Relaxed structures: Fm-3m KCl(100) on P21/c LaVO4(001)

5 cells of KCl(100) on 2 of LaVO4(001), with [01-3] along [110]; the film is strained by +4.0% and −3.9% in the plane and +0.2% along its normal. The learned potential PET-MAD placed the film on the substrate, for up to three pairs of terminations. DFT then relaxed up to 6 Å on each side of the interface, with the rest of the substrate held and the rest of the film rigid, and the same atoms of each slab alone.

The interface (30 Cl, 30 K, 24 La, 96 O and 24 V atoms), relaxed in r2SCAN+rVV10:
204
Lattice="6.707 7.2579 0 -6.707 7.2579 0 0 0 51.2" pbc="T T F"
O -2.908 4.621 6.756
O 3.799 4.621 6.756
O -3.353 8.714 7.349
O 3.354 8.714 7.349
O -5.263 6.176 7.427
O 1.444 6.176 7.427
V -4.222 4.872 7.793
V 2.485 4.872 7.793
O 1.301 3.582 7.98
O 1.301 10.84 7.98
La -0.949 4.83 8.167
O -1.069 7.222 8.207
O 5.638 7.222 8.207
La -0.949 12.088 8.167
La -5.513 8.424 8.516
La 1.194 8.424 8.516
V -2.248 8.444 8.551
V 4.459 8.444 8.551
O -1.227 2.527 8.948
O -1.227 9.785 8.948
O -3.287 5.187 9.211
O 3.42 5.187 9.211
O -3.272 8.135 9.892
O 3.435 8.135 9.892
O -5.638 6.583 10.171
O 1.069 6.583 10.171
O -0.974 4.795 10.698
O -0.974 12.053 10.698
O 0.88 2.116 10.751
O 0.88 9.374 10.751
V -0.032 6.09 11.347
V -0.032 13.347 11.347
La -3.424 6.136 11.44
La 3.283 6.136 11.44
O 3.136 3.654 11.681
O 3.135 10.912 11.681
La -1.366 2.502 11.839
O -1.179 7.292 11.762
O 5.528 7.292 11.762
La -1.366 9.759 11.839
V 1.964 2.448 12.025
V 1.964 9.706 12.025
O 1.052 5.652 12.566
O -3.808 8.386 12.59
O 2.899 8.386 12.59
O 1.052 12.91 12.566
O 0.87 2.857 13.25
O 0.87 10.115 13.25
O -1.413 4.401 13.47
O -1.413 11.659 13.47
O -3.443 6.13 14.13
O 3.265 6.13 14.13
O -1.595 8.864 14.154
O 5.112 8.864 14.154
V -2.491 4.827 14.712
V 4.216 4.827 14.712
La 0.826 4.766 14.873
La 0.826 12.023 14.873
O -6.046 7.24 15.016
O 0.661 7.24 15.016
O 3.056 3.611 15.094
O 3.056 10.869 15.094
La -3.817 8.395 15.237
La 2.89 8.395 15.237
V -0.5 1.198 15.398
V -0.5 8.456 15.398
O 0.452 2.501 15.98
O -1.395 5.235 15.956
O 0.452 9.759 15.98
O -1.395 12.493 15.956
O -1.578 8.03 16.64
O 5.13 8.03 16.64
O -3.86 6.486 16.86
O 2.847 6.486 16.86
O 0.817 4.757 17.52
O -4.042 9.281 17.544
O 2.665 9.281 17.544
O 0.817 12.015 17.52
V -4.938 6.06 18.102
V 1.769 6.06 18.102
La -1.621 6.121 18.262
La 5.086 6.121 18.262
O -1.786 3.647 18.405
O -1.786 10.905 18.405
O -6.099 7.276 18.483
O 0.608 7.276 18.483
La 0.443 2.492 18.626
La 0.443 9.75 18.626
V -2.947 9.689 18.787
V 3.76 9.689 18.787
O -3.843 5.652 19.345
O 2.865 5.652 19.345
O -1.995 8.386 19.369
O 4.712 8.386 19.369
O -4.025 10.115 20.029
O 2.682 10.115 20.029
O 0.4 4.401 20.249
O 0.4 11.659 20.249
O 0.217 1.606 20.933
O -1.63 6.13 20.909
O 5.077 6.13 20.909
O 0.217 8.864 20.933
V -0.675 4.824 21.481
V -0.671 12.082 21.493
La -4.056 4.771 21.678
La 2.68 4.803 21.658
O -4.254 7.248 21.761
O 2.457 7.276 21.768
O -1.836 10.867 21.834
O -1.831 3.607 21.852
La -2.011 8.365 22.02
La 4.693 8.361 22.047
V -5.415 8.448 22.165
V 1.283 8.465 22.182
O 0.452 5.21 22.712
O 2.201 2.528 22.778
O 2.159 9.792 22.825
O 0.417 12.449 22.757
O 0.152 7.94 23.329
O 0.216 0.706 23.372
O -2.201 6.274 23.582
O 4.468 6.312 23.571
O -2.237 9.279 24.247
O 4.439 9.196 24.295
O -4.239 4.716 24.707
O 2.506 4.739 24.709
La 0.078 6.086 24.939
V -3.183 6.055 24.972
V 3.524 6.11 24.979
La 0.148 13.337 25.113
O -0.091 3.659 25.175
O -4.317 7.33 25.23
La 2.123 2.439 25.265
O 2.311 7.317 25.275
La 2.139 9.678 25.509
O -0.137 10.888 25.499
V -1.236 2.411 25.582
V -1.294 9.584 25.645
O -0.25 8.299 26.044
O -0.199 1.139 26.076
O -2.045 5.827 26.171
O 4.662 5.986 26.192
O -2.442 2.801 26.693
O -2.574 9.856 26.732
Cl 1.034 13.16 27.992
K 5.062 7.729 28.473
Cl 2.077 9.198 28.52
K -2.767 4.733 28.61
Cl 0.063 3.402 28.717
K -0.617 10.573 28.803
K 1.029 6.334 28.997
K -4.053 9.222 29.012
Cl 3.641 4.977 29.12
Cl -1.645 7.562 29.152
Cl 5.102 7.751 31.804
K -0.273 3.369 31.889
Cl -3.01 4.743 31.866
K -5.675 6.219 31.9
K 2.377 9.149 31.875
Cl -0.298 10.615 31.935
Cl 1.053 6.275 32.041
Cl -4.339 9.106 32.019
K 3.734 4.836 32.06
K -1.647 7.665 32.084
Cl -0.298 3.344 35.081
K -2.981 4.795 35.081
Cl 3.726 4.795 35.081
Cl -5.664 6.247 35.081
K 1.043 6.247 35.081
Cl -1.639 7.699 35.081
K 5.068 7.699 35.081
K -4.322 9.15 35.081
Cl 2.385 9.15 35.081
K -0.298 10.602 35.081
K -0.298 3.344 38.208
Cl -2.981 4.795 38.208
K 3.726 4.795 38.208
K -5.664 6.247 38.208
Cl 1.043 6.247 38.208
K -1.639 7.699 38.208
Cl 5.068 7.699 38.208
Cl -4.322 9.15 38.208
K 2.385 9.15 38.208
Cl -0.298 10.602 38.208
Cl -0.303 3.35 41.331
K -2.987 4.802 41.332
Cl 3.721 4.802 41.331
Cl -5.668 6.254 41.331
K 1.037 6.254 41.332
Cl -1.644 7.705 41.331
K 5.062 7.705 41.332
K -4.328 9.157 41.332
Cl 2.38 9.157 41.331
K -0.304 10.608 41.332
K -0.298 3.348 44.425
K 3.726 4.799 44.425
K -5.664 6.251 44.425
K -1.64 7.702 44.425
K 2.385 9.154 44.425
Cl -2.981 4.8 44.451
Cl 1.043 6.252 44.451
Cl 5.067 7.703 44.451
Cl -4.323 9.155 44.451
Cl -0.298 10.606 44.451

The strained slab of Fm-3m KCl(100) alone (30 Cl and 30 K atoms), relaxed in r2SCAN+rVV10:
60
Lattice="6.707 7.2579 0 -6.707 7.2579 0 0 0 28.8" pbc="T T F"
Cl -0.291 3.339 6.597
K -2.97 4.8 6.63
Cl 3.736 4.798 6.596
Cl -5.657 6.249 6.592
K 1.051 6.245 6.625
Cl -1.626 7.702 6.593
K 5.075 7.701 6.62
Cl 2.397 9.149 6.597
K -4.309 9.151 6.624
K -0.282 10.606 6.616
K -0.293 3.344 9.713
Cl -2.977 4.798 9.718
K 3.736 4.796 9.712
Cl 1.048 6.244 9.716
K -5.658 6.255 9.71
K -1.624 7.704 9.709
Cl 5.068 7.698 9.718
Cl -4.319 9.145 9.718
K 2.39 9.149 9.715
Cl -0.287 10.603 9.713
Cl -0.301 3.343 12.838
K -2.984 4.794 12.838
Cl 3.723 4.794 12.838
Cl -5.667 6.246 12.838
K 1.04 6.246 12.838
Cl -1.643 7.698 12.838
K 5.064 7.698 12.838
K -4.325 9.149 12.838
Cl 2.382 9.149 12.838
K -0.301 10.601 12.838
K -0.301 3.343 15.965
Cl -2.984 4.794 15.965
K 3.723 4.794 15.965
K -5.667 6.246 15.965
Cl 1.04 6.246 15.965
K -1.643 7.698 15.965
Cl 5.064 7.698 15.965
Cl -4.325 9.149 15.965
K 2.382 9.149 15.965
Cl -0.301 10.601 15.965
Cl -0.306 3.349 19.088
K -2.99 4.801 19.089
Cl 3.718 4.801 19.088
Cl -5.672 6.253 19.088
K 1.034 6.253 19.089
Cl -1.647 7.704 19.088
K 5.059 7.704 19.089
K -4.331 9.156 19.089
Cl 2.377 9.156 19.088
K -0.307 10.607 19.089
K -0.301 3.347 22.182
Cl -2.984 4.799 22.208
K 3.723 4.798 22.182
K -5.667 6.25 22.182
Cl 1.04 6.251 22.208
K -1.643 7.701 22.182
Cl 5.064 7.702 22.208
Cl -4.326 9.154 22.208
K 2.381 9.153 22.182
Cl -0.302 10.605 22.208
